Relaxed structures from a DFT study of one Sr atom on free-standing monolayer 1T-SnS2 with two S vacancies, one in each face and as close as they can be

They can include metastable forms and reference structures, such as a clean host or a free molecule. Learned potentials proposed many of the starting structures, and made any amorphous part.

A slab (S30Sn16Sr), relaxed in r2SCAN+rVV10:
47
Lattice="14.6204 0 0 -7.3102 12.6617 0 0 0 17" pbc="T T F"
S 1.013 2.984 6.567
S -4.242 12.08 6.586
S 11.648 2.755 6.9
S 8.185 8.772 6.92
S -0.942 5.86 7.021
S 2.82 5.949 7.034
S -2.721 8.948 7.021
S -0.769 12.167 7.034
S 4.54 2.648 7.087
S 8.222 2.651 7.132
S 6.383 5.844 7.137
S 10.031 5.823 7.073
S 0.973 9.026 7.13
S 4.591 9.173 7.314
S 2.909 12.09 7.31
Sn -0.833 1.724 7.72
Sn -6.242 11.124 7.783
Sn 2.611 1.528 8.353
Sn 0.961 4.768 8.352
Sn -2.713 11.139 8.357
Sn -2.74 4.776 8.479
Sn -4.562 7.941 8.488
Sn -0.914 7.936 8.522
Sn 6.378 1.607 8.556
Sn 10.072 1.605 8.622
Sn 4.559 4.761 8.556
Sn 8.215 4.773 8.565
Sn 2.721 7.899 8.623
Sn 6.404 7.968 8.633
Sn 0.87 11.106 8.622
Sn 4.356 10.986 9.114
S -0.823 3.473 9.693
S -4.701 10.224 9.723
S 4.605 0.476 9.919
S 2.695 3.791 9.92
S 6.404 3.723 10.034
S 10.109 3.74 10.016
S 0.855 6.782 9.963
S -2.757 6.866 9.978
S 8.269 6.924 10.023
S -1.024 10.047 9.967
S 8.215 0.573 10.054
S 4.581 6.87 10.058
S 11.81 0.509 10.25
S 2.493 9.908 10.267
S 6.325 10.044 10.251
Sr 0.055 0.114 10.433

A slab (S30Sn16Sr), relaxed in r2SCAN+rVV10:
47
Lattice="14.6204 0 0 -7.3102 12.6617 0 0 0 17" pbc="T T F"
S 1.053 2.743 5.951
S 4.815 2.763 6.041
S 2.801 5.815 6.167
S -0.936 5.855 6.189
S 0.95 8.989 6.207
S -0.928 12.159 6.217
S 2.716 12.241 6.233
S 8.311 2.674 6.32
S 11.82 2.671 6.268
S 4.689 8.802 6.322
S -2.8 8.998 6.331
S -4.629 12.131 6.307
S 6.5 5.913 6.387
S 10.061 5.915 6.369
S 8.153 9.227 6.753
Sn 2.941 1.707 7.205
Sn 0.936 4.731 7.532
Sn 4.754 11.173 7.45
Sn -0.862 1.523 7.559
Sn 2.776 7.869 7.636
Sn 0.911 11.124 7.615
Sn 6.458 1.605 7.696
Sn -2.705 4.766 7.728
Sn 4.629 4.767 7.676
Sn -0.893 7.94 7.685
Sn -2.763 11.13 7.733
Sn 10.088 1.607 7.826
Sn 8.273 4.771 7.816
Sn -4.552 7.959 7.932
Sn 6.407 7.909 8.035
Sn -6.421 11.157 8.523
S 2.733 3.536 8.962
S 2.808 10.062 9.036
S 4.515 0.639 9.055
S -0.796 3.674 9.056
S 0.964 6.841 9.084
S -0.825 10.061 9.134
S 8.21 0.515 9.194
S 6.379 3.675 9.197
S -2.636 6.838 9.231
S 10.098 3.726 9.251
S 4.483 6.744 9.258
S 8.281 6.79 9.383
S 11.797 0.724 9.455
S -4.294 9.986 9.465
S 6.412 9.662 9.871
Sr 4.378 11.145 11.05

A slab (S30Sn16Sr), relaxed in r2SCAN+rVV10:
47
Lattice="14.6204 0 0 -7.3102 12.6617 0 0 0 17" pbc="T T F"
S 0.849 3.015 6.254
S 4.926 2.754 6.735
S 2.768 5.847 6.943
S -1.079 5.985 6.937
S 11.84 2.696 7.038
S 0.885 9.009 7.09
S 2.748 12.169 7.091
S 8.279 2.642 7.152
S 6.488 5.901 7.161
S 9.996 5.996 7.184
S 4.616 8.761 7.188
S -0.954 12.123 7.238
Sn 2.719 1.988 7.274
S -2.902 9.155 7.323
S 8.06 9.205 7.618
S -4.744 12.326 7.637
Sn 0.811 4.807 8.13
Sn 4.612 4.741 8.37
Sn 13.67 1.56 8.456
Sn 11.826 4.825 8.498
Sn 2.728 7.9 8.542
Sn 4.648 11.098 8.513
Sn 10.131 1.587 8.607
Sn 8.265 4.758 8.612
Sn -0.942 7.972 8.561
Sn 0.991 11.083 8.599
Sn 6.51 1.552 8.651
Sn 6.296 7.803 8.883
Sn 9.978 8.03 8.857
Sn -2.669 11.132 8.9
S 2.62 3.269 9.43
Sn 7.55 10.924 9.422
S -0.814 3.771 9.776
S 0.909 6.739 9.866
S 6.31 3.681 9.976
S 10.098 3.72 10.035
S 2.836 10.03 9.994
S 8.34 0.54 10.074
S 11.892 0.691 10.12
S 4.373 6.55 10.065
S -2.711 6.865 10.074
S -0.764 9.958 10.129
S 8.23 6.731 10.219
S 4.95 0.489 10.337
S -4.432 10.118 10.441
Sr 2.171 0.544 10.507
S 6.149 9.408 10.746

A slab (S30Sn16Sr), relaxed in r2SCAN+rVV10:
47
Lattice="14.6204 0 0 -7.3102 12.6617 0 0 0 17" pbc="T T F"
S 4.793 2.836 6.062
S -4.494 12.252 6.062
S 0.914 2.7 6.198
S -2.765 9.02 6.205
S -0.866 12.2 6.179
S 8.327 2.644 6.301
S -0.961 5.814 6.298
S 10.076 5.795 6.319
S 2.738 5.863 6.282
S 4.599 8.913 6.34
S 8.148 8.861 6.292
S 0.911 9.014 6.259
S 2.673 12.273 6.344
S 6.439 5.881 6.372
S 12.011 2.532 6.62
Sn 2.921 1.781 7.207
Sn -2.732 11.188 7.538
Sn 6.414 1.627 7.676
Sn 0.913 4.747 7.692
Sn 8.227 4.709 7.715
Sn 4.576 4.833 7.749
Sn -4.589 7.995 7.653
Sn -0.912 7.958 7.709
Sn 0.902 11.124 7.728
Sr 7.939 11.356 7.712
Sn -2.744 4.784 7.843
Sn 2.746 7.967 7.751
Sn 4.535 11.273 7.79
Sn 6.368 7.984 7.856
Sn 10.017 1.622 7.965
Sn 13.584 1.583 8.429
S 4.399 0.619 8.985
S 2.755 3.597 9.065
S -0.974 10.111 9.115
S 8.056 0.557 9.249
S 6.367 3.698 9.188
S 0.906 6.903 9.174
S -2.783 6.965 9.178
S -4.506 10.044 9.207
S 2.744 10.098 9.191
S 9.967 3.815 9.305
S 4.533 6.841 9.27
S 8.254 6.909 9.301
S -0.888 3.914 9.392
S 11.52 0.687 9.678
S 6.423 9.8 9.69
Sn 8.426 8.954 10.938

A slab (S30Sn16Sr), relaxed in r2SCAN+rVV10:
47
Lattice="14.6204 0 0 -7.3102 12.6617 0 0 0 17" pbc="T T F"
S -4.403 12.274 6.163
S 4.783 2.787 6.327
S 8.206 8.613 6.28
S 0.882 2.603 6.525
S 10.136 5.646 6.549
S 6.401 5.746 6.519
S 2.731 5.825 6.536
S -2.747 8.943 6.45
S 0.916 8.989 6.537
S -0.847 12.172 6.457
S 8.332 2.625 6.628
S -0.941 5.738 6.595
S 4.621 8.969 6.57
S 2.666 12.251 6.676
S 12.014 2.445 6.925
Sr 7.758 11.244 7.188
Sn 2.927 1.717 7.471
Sn -2.759 11.15 7.744
Sn 10.015 7.85 7.822
Sn 6.42 7.861 7.902
Sn 6.417 1.61 7.959
Sn 0.922 4.705 7.995
Sn 8.227 4.739 8.033
Sn 4.581 4.794 7.988
Sn -0.911 7.91 7.983
Sn 2.764 7.941 7.988
Sn 0.881 11.093 8.027
Sn 11.895 4.702 8.145
Sn 4.517 11.28 8.194
Sn 10.004 1.598 8.29
Sn 13.61 1.439 8.684
S -4.671 10.127 9.144
S 4.369 0.578 9.23
S 2.778 3.584 9.331
S -2.792 6.935 9.432
S 0.923 6.87 9.444
S 8.228 6.896 9.414
S -1.017 10.068 9.373
S 6.355 3.683 9.464
S 4.596 6.873 9.455
S 2.722 10.036 9.489
S 8.036 0.521 9.559
S 9.989 3.78 9.619
S -0.862 3.785 9.673
S 6.466 9.93 9.666
S 11.536 0.617 10.006
Sn -6.325 11.024 10.837

A slab (S30Sn16Sr), relaxed in r2SCAN+rVV10:
47
Lattice="14.6204 0 0 -7.3102 12.6617 0 0 0 17" pbc="T T F"
S 4.645 2.6 6.542
S 6.448 5.59 6.599
S 8.218 8.821 6.552
S 4.631 8.883 6.594
Sr 6.517 11.15 6.58
S 0.849 2.731 6.653
S 2.744 5.771 6.671
S 10.091 5.719 6.802
S -0.958 5.865 6.794
S 8.379 2.476 6.9
S -2.72 9.052 6.895
S 0.901 9.087 6.912
S -0.921 11.956 6.949
S 11.838 2.611 6.997
S 3.316 12.032 7.379
S -5.263 12.077 7.351
Sn 2.808 1.719 7.838
Sn 6.414 7.765 7.883
Sn 4.588 4.716 8.094
Sn 8.237 4.692 8.217
Sn 0.906 4.79 8.152
Sn 2.821 7.894 8.167
Sn 9.966 7.931 8.216
Sn 6.414 1.508 8.287
Sn -2.744 4.782 8.342
Sn -0.898 1.575 8.358
Sn -0.921 7.891 8.356
Sn -2.77 10.993 8.51
Sn 0.866 11.012 8.533
Sn 10.089 1.621 8.591
S 6.496 10.273 9.399
S 2.724 3.584 9.53
Sn 4.33 11.326 9.517
S 4.684 6.808 9.561
S 8.078 6.851 9.595
S 4.269 0.541 9.688
S -0.825 3.689 9.727
S 6.34 3.716 9.651
S 0.94 6.797 9.7
S -2.719 6.834 9.788
S 8.244 0.455 9.92
S 9.994 3.804 9.854
S -0.936 9.955 9.928
Sn -5.99 11.937 9.894
S -4.516 9.883 10.005
S 2.579 9.838 10.152
S 11.744 0.852 10.458

A slab (S30Sn16Sr), relaxed in r2SCAN+rVV10:
47
Lattice="14.6204 0 0 -7.3102 12.6617 0 0 0 17" pbc="T T F"
Sn 3.103 1.532 6.06
S 1.097 2.843 7.154
S 11.598 2.717 7.346
S -0.925 5.835 7.488
S -4.502 12.08 7.487
S 2.845 5.941 7.598
S 9.961 5.873 7.64
S -2.804 8.975 7.646
S 0.95 9.003 7.647
S 8.16 2.621 7.729
S -0.886 12.155 7.657
S 4.636 2.696 7.775
S 6.382 5.885 7.782
S 2.798 12.045 7.771
S 4.613 9.15 7.891
S 8.124 9.176 7.953
Sn 13.614 1.425 8.227
Sn 11.886 4.712 8.917
Sn 0.97 4.772 8.884
Sn -0.94 7.914 9.026
Sn 10.047 1.554 9.099
Sn -2.747 11.121 9.083
Sn 0.851 11.076 9.15
Sn 6.376 1.542 9.248
Sn 8.219 4.74 9.167
Sn 4.54 4.813 9.226
Sn 2.695 7.912 9.178
Sn 10.051 7.909 9.187
Sn 6.389 7.935 9.334
Sr 2.308 1.457 9.578
Sn 4.356 10.986 9.595
Sn 8.179 11.095 9.647
S -0.779 3.32 10.047
S 11.97 0.559 10.491
S 10.154 3.676 10.515
S -2.695 6.729 10.496
S 0.802 6.798 10.476
S -0.962 9.968 10.537
S 8.275 0.518 10.627
S 6.384 3.704 10.641
S 2.658 4.041 10.629
S 4.721 0.369 10.707
S 8.264 6.823 10.689
S 4.531 6.899 10.695
S -4.426 9.943 10.715
S 2.519 9.93 10.801
S 6.25 9.945 10.94

A slab (S30Sn16Sr), relaxed in r2SCAN+rVV10:
47
Lattice="14.6204 0 0 -7.3102 12.6617 0 0 0 17" pbc="T T F"
Sr 5.177 11.902 6.293
S -4.486 12.18 6.747
S 4.776 2.754 6.79
S 8.221 8.837 6.927
S -2.731 8.906 6.941
S 2.731 5.818 6.965
S 6.447 5.849 7.021
S 0.907 8.987 7.005
S 4.641 8.983 6.999
S -0.887 12.125 6.985
S 0.855 2.551 7.073
S 8.369 2.634 7.14
S -0.957 5.698 7.063
S 10.152 5.697 7.066
S 2.53 12.289 7.123
S 12.141 2.208 7.515
Sn 2.925 1.686 7.987
Sn 8.084 11.043 8.251
Sn -2.788 11.092 8.307
Sn 6.425 1.594 8.438
Sn 4.595 4.797 8.406
Sn 2.767 7.948 8.413
Sn 10.058 7.896 8.43
Sn 0.936 4.701 8.464
Sn 8.233 4.752 8.517
Sn -0.911 7.895 8.46
Sn 6.391 7.945 8.525
Sn 0.868 11.063 8.544
Sn -2.713 4.738 8.659
Sn 10.043 1.53 8.818
Sn 4.671 11.18 9.309
Sn 13.744 1.477 9.466
S 4.393 0.585 9.731
S -4.666 10.144 9.747
S 2.791 3.592 9.79
S 6.348 3.683 9.917
S 4.541 6.842 9.905
S 0.942 6.865 9.879
S 8.256 6.864 9.935
S -1.013 10.025 9.894
S -2.76 6.938 9.966
S 8.038 0.509 10.054
S 10.047 3.745 10.082
S 2.62 9.936 10.072
S -0.878 3.933 10.2
S 6.537 9.785 10.267
S 11.505 0.637 10.707

A slab (S30Sn16Sr), relaxed in r2SCAN+rVV10:
47
Lattice="14.6204 0 0 -7.3102 12.6617 0 0 0 17" pbc="T T F"
S 4.72 2.729 6.324
S 0.87 2.637 6.437
S -4.6 12.103 6.443
S -0.96 5.795 6.55
S 2.724 5.824 6.525
S -0.908 12.114 6.524
S 8.293 2.634 6.61
S 10.063 5.817 6.589
S 6.423 5.876 6.613
S -2.777 8.94 6.552
S 0.916 8.974 6.553
S 2.689 12.231 6.649
S 11.881 2.568 6.724
S 4.624 8.879 6.653
S 8.161 9.019 6.736
Sn 2.886 1.671 7.53
Sn 6.412 1.578 7.962
Sn 8.21 4.746 8.047
Sn 0.907 4.764 7.952
Sn 4.569 4.772 7.964
Sn -0.91 7.92 8.001
Sn 2.746 7.928 8.043
Sn -2.734 11.072 7.954
Sn 0.926 11.082 8.042
Sn 11.853 4.763 8.08
Sn 10.049 7.891 8.085
Sn 4.632 11.12 8.063
Sn 10.014 1.568 8.231
Sn -0.912 1.655 8.182
Sn 6.361 7.898 8.241
Sn -6.331 11.053 8.202
S 4.394 0.584 9.303
S 2.698 3.519 9.302
S 6.317 3.651 9.447
S 8.059 0.527 9.542
S -0.874 3.828 9.545
S 4.481 6.721 9.546
S -2.725 6.87 9.512
S 0.914 6.853 9.46
S -0.919 10.033 9.46
S 2.761 10.04 9.484
S 10.006 3.75 9.557
S 8.247 6.796 9.561
S -4.428 9.995 9.554
S 11.471 0.697 10.039
S 6.337 9.596 10.049
Sr 6.563 12.24 10.676

A slab (S30Sn16Sr), relaxed in r2SCAN+rVV10:
47
Lattice="14.6204 0 0 -7.3102 12.6617 0 0 0 17" pbc="T T F"
S 1.07 2.763 6.288
S 4.798 2.746 6.621
S 11.704 2.71 6.565
S -0.935 5.87 6.643
S 2.822 5.79 6.779
S 9.975 5.944 6.773
S 0.974 8.958 6.814
S -4.642 12.084 6.834
S -0.867 12.104 6.836
S 8.29 2.612 6.865
S 6.491 5.898 6.888
S 4.658 8.753 6.946
S -2.801 8.991 6.856
S 2.756 12.187 6.882
S 8.146 9.242 7.248
Sn 13.717 1.522 7.486
Sn 2.91 1.643 7.685
Sn 0.917 4.711 7.994
Sn 11.824 4.801 8.039
Sn 4.683 4.773 8.184
Sn -0.888 7.927 8.221
Sn 6.489 1.532 8.295
Sn 8.252 4.725 8.298
Sn 2.778 7.897 8.333
Sn -2.741 11.1 8.29
Sn 0.995 11.068 8.306
Sn 10.128 1.544 8.367
Sn -4.575 7.945 8.406
Sn 4.763 11.087 8.414
Sn 6.386 7.892 8.582
Sn 8.154 11.024 9.085
S -0.925 3.604 9.335
S 2.434 3.232 9.527
S 4.508 0.595 9.603
S 0.91 6.726 9.634
S 6.341 3.639 9.735
S 10.146 3.716 9.679
S -2.672 6.767 9.67
S -0.856 9.997 9.723
S 8.251 0.523 9.808
S 2.798 10.001 9.77
S 4.477 6.624 9.853
S 8.289 6.747 9.864
S 11.891 0.661 9.977
S -4.344 9.936 9.993
S 6.361 9.651 10.331
Sr -0.07 1.32 10.712

A slab (S30Sn16Sr), relaxed in r2SCAN+rVV10:
47
Lattice="14.6204 0 0 -7.3102 12.6617 0 0 0 17" pbc="T T F"
Sn 3.142 1.769 6.041
Sr -6.89 12.251 6.729
S 0.881 2.612 7.029
S -4.171 12.02 6.98
S 5.001 2.92 7.267
S -0.935 5.775 7.536
S 2.795 5.939 7.459
S -0.754 12.125 7.549
S 11.673 2.659 7.596
S -2.764 8.943 7.642
S 8.243 2.646 7.707
S 9.999 5.899 7.672
S 6.427 5.995 7.695
S 0.968 9.012 7.652
S 4.616 9.239 7.914
S 2.897 12.104 7.894
S 8.133 9.378 7.963
Sn 0.991 4.594 8.78
Sn 13.505 1.472 8.899
Sn -2.704 11.175 8.942
Sn 11.877 4.742 9.049
Sn 4.503 4.756 9.001
Sn 6.3 1.575 9.053
Sn 8.184 4.784 9.127
Sn -0.886 7.887 9.067
Sn 2.683 7.861 9.135
Sn 9.964 1.611 9.246
Sn -4.525 7.949 9.2
Sn 0.863 11.091 9.172
Sn 6.372 7.989 9.271
Sn 4.341 11.02 9.728
Sn -6.302 11.215 9.862
S 2.704 3.646 10.218
S 4.483 0.52 10.307
S -0.825 3.499 10.313
S 0.866 6.707 10.438
S 6.329 3.726 10.504
S -0.97 10.002 10.504
S 8.133 0.547 10.618
S 10.054 3.767 10.602
S -2.688 6.788 10.558
S 4.517 6.845 10.576
S 8.244 6.918 10.628
S -4.337 9.959 10.729
S 11.809 0.589 10.795
S 2.502 9.893 10.827
S 6.303 10.007 10.959

A slab (S30Sn16), relaxed in r2SCAN+rVV10:
46
Lattice="14.6204 0 0 -7.3102 12.6617 0 0 0 17" pbc="T T F"
Sn 2.858 1.652 6.249
S 0.773 2.765 7.343
S -4.531 11.951 7.343
S 4.861 2.809 7.373
S 11.913 2.517 7.607
S 8.267 2.607 7.643
S 10.059 5.81 7.625
S 2.743 5.858 7.572
S 6.39 5.858 7.644
S 8.135 9.061 7.608
S -0.867 12.111 7.572
S -0.903 5.781 7.676
S -2.756 8.992 7.677
S 0.905 8.965 7.689
S 4.525 9.074 7.737
S 2.809 12.046 7.737
Sn -0.794 1.519 8.937
Sn -6.392 11.216 8.938
Sn 6.332 1.566 9.074
Sn 10.056 1.555 9.105
Sn -2.716 4.716 9.081
Sn 1.014 4.685 9.086
Sn 4.521 4.703 9.074
Sn 8.216 4.745 9.063
Sn 2.689 7.847 9.146
Sn -0.937 7.902 9.147
Sn 6.373 7.934 9.106
Sn -4.585 7.954 9.082
Sn 0.829 11.069 9.145
Sn -2.747 11.2 9.085
Sn 4.326 10.941 9.449
S 4.608 0.538 10.464
S 11.968 0.486 10.547
S -0.828 3.499 10.478
S 2.769 3.729 10.468
S 6.415 3.705 10.515
S 10.095 3.687 10.537
S 8.238 6.901 10.538
S 6.404 10.126 10.547
S -4.695 10.197 10.479
S 8.25 0.522 10.558
S -2.78 6.838 10.57
S 0.865 6.8 10.578
S 4.577 6.886 10.559
S -0.99 10.013 10.578
S 2.556 9.918 10.751
